Relaxed surfaces of MgSrB2O5 (P21)

Miller indices refer to the conventional cell with roughly a = 5.6 Å, b = 5.6 Å, c = 6.4 Å, beta = 101.7°. A slab's termination, or an adsorbate's site, needn't be the most stable one. Unless it was free, the lattice is the bulk crystal's, which may come from another functional.

A (010) slab (8 B, 4 Mg, 20 O and 4 Sr atoms), relaxed in r2SCAN with the first 18 atoms held:
36
Lattice="5.4838 0 0 1.2496 6.2319 0 0 0 25.6303" pbc="T T F"
O 4.928 0.2 10.544
O 3.766 2.179 11.18
O 2.527 4.182 11.217
B 3.992 0.804 11.34
B 2.532 2.848 11.344
Sr 5.356 4.15 11.313
Mg 2.568 6.202 11.384
O 1.395 2.104 11.53
O 3.259 0.075 12.242
O 1.806 6.032 13.389
O 2.968 4.053 14.024
O 4.206 2.05 14.061
Mg 4.166 0.03 14.228
Sr 1.378 2.082 14.157
B 4.202 3.384 14.188
B 2.741 5.428 14.184
O 5.339 4.128 14.374
O 3.474 6.157 15.086
O 1.7 6.108 7.776
O 2.944 4.112 8.116
O 4.05 2.032 8.186
Sr 1.324 2.132 8.38
B 4.127 3.373 8.384
B 2.702 5.471 8.406
Mg 4.206 0.012 8.675
O 5.251 4.042 8.794
O 3.509 6.173 9.292
O 4.966 0.315 16.29
O 1.466 2.23 16.773
Mg 1.423 0.13 16.921
B 3.999 0.915 17.085
O 3.841 2.328 17.071
B 2.565 2.975 17.072
Sr 5.385 4.244 17.054
O 2.529 4.319 17.262
O 3.182 0.166 17.841

A (100) slab (8 B, 4 Mg, 20 O and 4 Sr atoms), relaxed in r2SCAN:
36
Lattice="5.6885 0 0 0 6.356 0 0 0 24.9848" pbc="T T F"
O 1.88 6.299 7.722
Sr 2.625 3.977 8.116
O 0.026 4.008 8.188
B 2.767 0.398 8.63
Mg 0.064 6.13 8.616
O 5.523 1.709 9.022
O 2.68 1.718 9.106
B 5.616 3.037 9.145
O 3.727 5.912 9.164
B 2.907 2.16 10.433
O 0.939 5.628 10.394
O 5.594 3.473 10.524
O 2.801 3.486 10.651
B 0.031 4.774 10.97
Mg 2.928 5.493 11.133
O 3.092 1.241 11.432
Sr 0.065 1.247 11.64
O 4.884 5.224 11.962
O 2.04 5.332 13.022
Sr 2.909 2.953 13.345
O 0.247 2.958 13.552
Mg 0.084 5.063 13.852
B 2.875 5.782 14.014
O 5.646 0.713 14.334
O 2.749 0.727 14.461
B 0.062 2.04 14.552
O 3.784 4.927 14.591
B 2.771 1.163 15.84
O 0.883 4.644 15.821
O 5.524 2.481 15.878
O 2.678 2.491 15.963
B 5.612 3.802 16.355
Mg 2.908 4.425 16.369
O 2.87 0.192 16.797
Sr 5.469 0.223 16.869
O 4.724 4.256 17.263

A (10-1) slab (12 B, 6 Mg, 30 O and 6 Sr atoms), relaxed in r2SCAN:
54
Lattice="5.6885 0 0 0 7.5343 0 0 0 28.8169" pbc="T T F"
O 2.777 2.715 7.751
O 1.988 0.466 8.041
B 2.949 1.412 8.183
O 4.086 4.725 8.235
B 3.184 3.789 8.55
Mg 0.274 0.618 8.849
O 4.091 1.097 8.917
Sr 2.998 6.446 9.713
O 2.599 3.874 9.82
Sr 0.097 4.068 9.854
O 0.338 6.532 9.995
O 0.792 1.765 10.405
Mg 2.655 2.355 11.15
B 5.509 1.572 11.347
B 5.661 6.584 11.316
O 4.692 2.599 11.728
O 5.34 0.298 11.907
O 5.416 5.496 12.054
O 2.575 0.709 12.257
O 2.534 5.873 12.287
O 1.821 3.594 12.525
B 2.646 4.618 12.91
B 2.651 7.11 12.962
Mg 5.508 3.84 13.215
O 3.552 4.415 13.92
O 2.762 7.11 14.336
Sr 5.429 7.093 14.335
O 5.607 2.135 14.481
Sr 2.585 2.153 14.482
O 0.708 4.831 14.897
Mg 2.664 5.406 15.602
B 5.495 2.136 15.855
B 5.49 4.628 15.906
O 4.665 5.652 16.292
O 5.378 3.373 16.53
O 5.42 1.002 16.56
O 2.571 3.75 16.763
O 2.496 1.414 16.91
O 1.847 6.647 17.089
B 2.665 0.139 17.47
B 2.817 2.662 17.501
Mg 5.5 6.89 17.666
O 3.637 7.481 18.411
O 3.182 2.714 18.822
Sr 2.942 5.178 18.963
O 5.443 5.372 18.997
Sr 0.154 2.8 19.104
O 1.247 0.615 19.899
Mg 3.118 1.094 19.968
B 0.34 5.457 20.267
B 0.105 0.3 20.634
O 1.242 4.52 20.582
O 4.832 1.245 20.776
O 5.621 6.53 21.066

A (011) slab (12 B, 6 Mg, 30 O and 6 Sr atoms), relaxed in r2SCAN with the first 18 atoms held:
54
Lattice="5.4838 0 0 1.2496 8.4378 0 0 0 27.3899" pbc="T T F"
O 1.278 2.227 11.901
Sr 4.106 2.269 11.993
O 6.04 5.058 12.258
Mg 4.166 5.794 12.723
B 1.282 1.329 12.894
O 2.516 0.723 13.225
B 1.492 5.149 13.253
O 2.225 6.295 13.427
O 0.145 0.904 13.534
O 1.718 4.026 14.062
O 4.928 7.271 14.089
O 4.089 4.317 14.269
B 3.992 8.254 14.269
B 2.952 3.642 14.634
Mg 1.318 7.668 14.864
O 2.956 2.571 15.439
O 3.259 8.323 15.427
Sr 5.612 2.659 15.489
O 2.112 6.385 7.334
Sr 5.053 6.698 7.622
O 3.442 0.781 7.707
O 1.233 1.669 8.265
B 2.253 0.833 8.383
B 2.201 5.664 8.445
Mg 4.882 1.652 8.73
O 3.476 5.027 8.751
O 1.173 5.512 9.353
O 3.394 8.244 9.429
O 4.812 3.359 9.819
B 3.808 4.302 9.896
O 4.289 0.469 10.304
B 4.425 8.085 10.364
Mg 1.128 3.93 10.697
O 3.119 4.432 11.074
O 4.292 7.083 11.237
Sr 1.622 7.192 11.163
O 1.51 6.166 16.126
Sr 4.18 6.151 16.28
O 4.724 0.469 16.587
Mg 2.762 0.978 16.883
B 1.463 5.198 17.049
O 5.799 4.476 17.256
B 0.131 0.527 17.631
O 0.91 1.676 17.752
O 2.636 4.915 17.781
O 3.947 7.857 18.215
O 1.547 7.95 18.562
Mg 5.729 3.284 18.832
B 2.88 7.576 19.044
B 2.778 4.367 19.129
O 4.057 4.061 19.479
O 1.62 4.191 19.808
Sr 5.425 6.306 19.888
O 2.97 6.902 20.18
